Relaxed surfaces of Sm2W2C3 (C2/m)

Miller indices refer to the conventional cell with roughly a = 12.1 Å, b = 3.4 Å, c = 5.8 Å, beta = 114.4°. A slab's termination, or an adsorbate's site, needn't be the most stable one. Unless it was free, the lattice is the bulk crystal's, which may come from another functional.

A (100) slab (12 C, 8 Sm and 8 W atoms), relaxed in r2SCAN:
28
Lattice="3.362 0 0 0 11.6641 0 0 0 26.4861" pbc="T T F"
C 0 11.64 8.007
Sm 1.681 10.053 8.743
Sm 1.681 4.11 8.967
W 0 6.947 9.519
W 0 0.984 9.574
C 1.681 6.145 10.397
C 0 3.015 10.45
C 0 8.747 10.474
C 1.681 0.281 10.58
W 1.681 2.261 11.533
W 1.681 8.033 11.477
Sm 0 4.975 12.019
Sm 0 10.717 12.075
C 1.681 3.354 13.241
C 1.681 9.104 13.245
Sm 0 1.741 14.411
Sm 0 7.483 14.467
W 1.681 4.425 15.009
W 1.681 10.197 14.953
C 1.681 0.513 15.906
C 0 3.711 16.012
C 0 9.443 16.036
C 1.681 6.312 16.09
W 0 11.474 16.912
W 0 5.511 16.967
Sm 1.681 8.348 17.519
Sm 1.681 2.405 17.743
C 0 0.817 18.479

A (100) slab with H added as an adsorbate (24 C, 1 H, 16 Sm and 16 W atoms), relaxed in r2SCAN with the first 38 atoms held:
57
Lattice="6.724 0 0 0 11.6641 0 0 0 26.4861" pbc="T T F"
C 0 11.64 6.757
C 3.362 11.64 6.757
Sm 1.681 10.053 7.493
Sm 5.043 10.053 7.493
Sm 1.681 4.11 7.717
Sm 5.043 4.11 7.717
W 0 0.984 8.324
W 3.362 0.984 8.324
W 0 6.947 8.269
W 3.362 6.947 8.269
C 1.681 6.145 9.147
C 5.043 6.145 9.147
C 0 3.015 9.2
C 3.362 3.015 9.2
C 0 8.747 9.224
C 3.362 8.747 9.224
C 1.681 0.281 9.33
C 5.043 0.281 9.33
W 1.681 8.033 10.227
W 5.043 8.033 10.227
W 1.681 2.261 10.283
W 5.043 2.261 10.283
Sm 0 4.975 10.769
Sm 3.362 4.975 10.769
Sm 0 10.717 10.825
Sm 3.362 10.717 10.825
C 1.681 3.354 11.991
C 5.043 3.354 11.991
C 1.681 9.104 11.995
C 5.043 9.104 11.995
Sm 0 1.741 13.161
Sm 3.362 1.741 13.161
Sm 0 7.483 13.217
Sm 3.362 7.483 13.217
W 1.681 10.197 13.703
W 5.043 10.197 13.703
W 1.681 4.425 13.759
W 5.043 4.425 13.759
C 1.676 0.508 14.657
C 5.048 0.508 14.657
C 0 3.711 14.758
C 3.362 3.664 14.762
C 1.68 6.32 14.823
C 5.044 6.32 14.823
C 0 9.444 14.786
C 3.362 9.441 14.787
W 0 5.51 15.698
W 3.362 5.537 15.7
W 0 11.466 15.666
W 3.362 11.471 15.66
Sm 1.69 8.339 16.271
Sm 5.034 8.339 16.271
Sm 1.686 2.4 16.468
Sm 5.038 2.4 16.468
H 3.362 6.79 17.09
C 0 0.817 17.228
C 3.362 0.805 17.229

A (100) slab with H added as an adsorbate (24 C, 1 H, 16 Sm and 16 W atoms), relaxed in r2SCAN with the first 38 atoms held:
57
Lattice="6.724 0 0 0 11.6641 0 0 0 26.4861" pbc="T T F"
C 0 11.64 6.757
C 3.362 11.64 6.757
Sm 1.681 10.053 7.493
Sm 5.043 10.053 7.493
Sm 1.681 4.11 7.717
Sm 5.043 4.11 7.717
W 0 0.984 8.324
W 3.362 0.984 8.324
W 0 6.947 8.269
W 3.362 6.947 8.269
C 1.681 6.145 9.147
C 5.043 6.145 9.147
C 0 3.015 9.2
C 3.362 3.015 9.2
C 0 8.747 9.224
C 3.362 8.747 9.224
C 1.681 0.281 9.33
C 5.043 0.281 9.33
W 1.681 8.033 10.227
W 5.043 8.033 10.227
W 1.681 2.261 10.283
W 5.043 2.261 10.283
Sm 0 4.975 10.769
Sm 3.362 4.975 10.769
Sm 0 10.717 10.825
Sm 3.362 10.717 10.825
C 1.681 3.354 11.991
C 5.043 3.354 11.991
C 1.681 9.104 11.995
C 5.043 9.104 11.995
Sm 0 1.741 13.161
Sm 3.362 1.741 13.161
Sm 0 7.483 13.217
Sm 3.362 7.483 13.217
W 1.681 10.197 13.703
W 5.043 10.197 13.703
W 1.681 4.425 13.759
W 5.043 4.425 13.759
C 1.684 0.505 14.671
C 5.041 0.505 14.671
C 0 3.692 14.754
C 3.362 3.682 14.777
C 1.683 6.31 14.838
C 5.041 6.31 14.838
C 3.362 9.44 14.779
C 0 9.456 14.784
W 0 5.499 15.716
W 3.362 5.509 15.722
W 0 11.429 15.666
W 3.362 11.47 15.684
Sm 1.688 8.342 16.27
Sm 5.036 8.342 16.27
Sm 1.692 2.414 16.389
Sm 5.032 2.414 16.389
C 3.362 0.866 17.221
C 0 0.456 17.397
H 6.723 0.675 18.467

A (100) slab (24 C, 16 Sm and 16 W atoms), relaxed in HSE06+D4 with the first 38 atoms held:
56
Lattice="6.724 0 0 0 11.6641 0 0 0 26.4861" pbc="T T F"
C 0 11.64 6.757
C 3.362 11.64 6.757
Sm 1.681 10.053 7.493
Sm 5.043 10.053 7.493
Sm 1.681 4.11 7.717
Sm 5.043 4.11 7.717
W 0 0.984 8.324
W 3.362 0.984 8.324
W 0 6.947 8.269
W 3.362 6.947 8.269
C 1.681 6.145 9.147
C 5.043 6.145 9.147
C 0 3.015 9.2
C 3.362 3.015 9.2
C 0 8.747 9.224
C 3.362 8.747 9.224
C 1.681 0.281 9.33
C 5.043 0.281 9.33
W 1.681 8.033 10.227
W 5.043 8.033 10.227
W 1.681 2.261 10.283
W 5.043 2.261 10.283
Sm 0 4.975 10.769
Sm 3.362 4.975 10.769
Sm 0 10.717 10.825
Sm 3.362 10.717 10.825
C 1.681 3.354 11.991
C 5.043 3.354 11.991
C 1.681 9.104 11.995
C 5.043 9.104 11.995
Sm 0 1.741 13.161
Sm 3.362 1.741 13.161
Sm 0 7.483 13.217
Sm 3.362 7.483 13.217
W 1.681 10.197 13.703
W 5.043 10.197 13.703
W 1.681 4.425 13.759
W 5.043 4.425 13.759
C 1.681 0.522 14.614
C 5.043 0.522 14.614
C 0 3.71 14.746
C 3.362 3.71 14.746
C 1.681 6.31 14.806
C 5.043 6.31 14.806
C 0 9.439 14.777
C 3.362 9.439 14.777
W 0 11.478 15.617
W 3.362 11.478 15.617
W 0 5.503 15.683
W 3.362 5.503 15.683
Sm 1.681 8.346 16.224
Sm 5.043 8.346 16.224
Sm 1.681 2.392 16.442
Sm 5.043 2.392 16.442
C 0 0.803 17.181
C 3.362 0.803 17.181

A (100) slab with H added as an adsorbate (24 C, 1 H, 16 Sm and 16 W atoms), relaxed in HSE06+D4 with the first 38 atoms held:
57
Lattice="6.724 0 0 0 11.6641 0 0 0 26.4861" pbc="T T F"
C 0 11.64 6.757
C 3.362 11.64 6.757
Sm 1.681 10.053 7.493
Sm 5.043 10.053 7.493
Sm 1.681 4.11 7.717
Sm 5.043 4.11 7.717
W 0 0.984 8.324
W 3.362 0.984 8.324
W 0 6.947 8.269
W 3.362 6.947 8.269
C 1.681 6.145 9.147
C 5.043 6.145 9.147
C 0 3.015 9.2
C 3.362 3.015 9.2
C 0 8.747 9.224
C 3.362 8.747 9.224
C 1.681 0.281 9.33
C 5.043 0.281 9.33
W 1.681 8.033 10.227
W 5.043 8.033 10.227
W 1.681 2.261 10.283
W 5.043 2.261 10.283
Sm 0 4.975 10.769
Sm 3.362 4.975 10.769
Sm 0 10.717 10.825
Sm 3.362 10.717 10.825
C 1.681 3.354 11.991
C 5.043 3.354 11.991
C 1.681 9.104 11.995
C 5.043 9.104 11.995
Sm 0 1.741 13.161
Sm 3.362 1.741 13.161
Sm 0 7.483 13.217
Sm 3.362 7.483 13.217
W 1.681 10.197 13.703
W 5.043 10.197 13.703
W 1.681 4.425 13.759
W 5.043 4.425 13.759
C 1.673 0.515 14.615
C 5.051 0.515 14.615
C 0 3.717 14.74
C 3.362 3.654 14.75
C 1.682 6.316 14.787
C 5.042 6.316 14.787
C 0 9.441 14.778
C 3.362 9.437 14.776
W 0 11.472 15.624
W 3.362 11.475 15.613
W 0 5.501 15.666
W 3.362 5.532 15.666
Sm 1.693 8.333 16.219
Sm 5.031 8.333 16.219
Sm 1.692 2.383 16.424
Sm 5.032 2.383 16.424
H 3.362 6.801 17.037
C 0 0.81 17.18
C 3.362 0.781 17.184
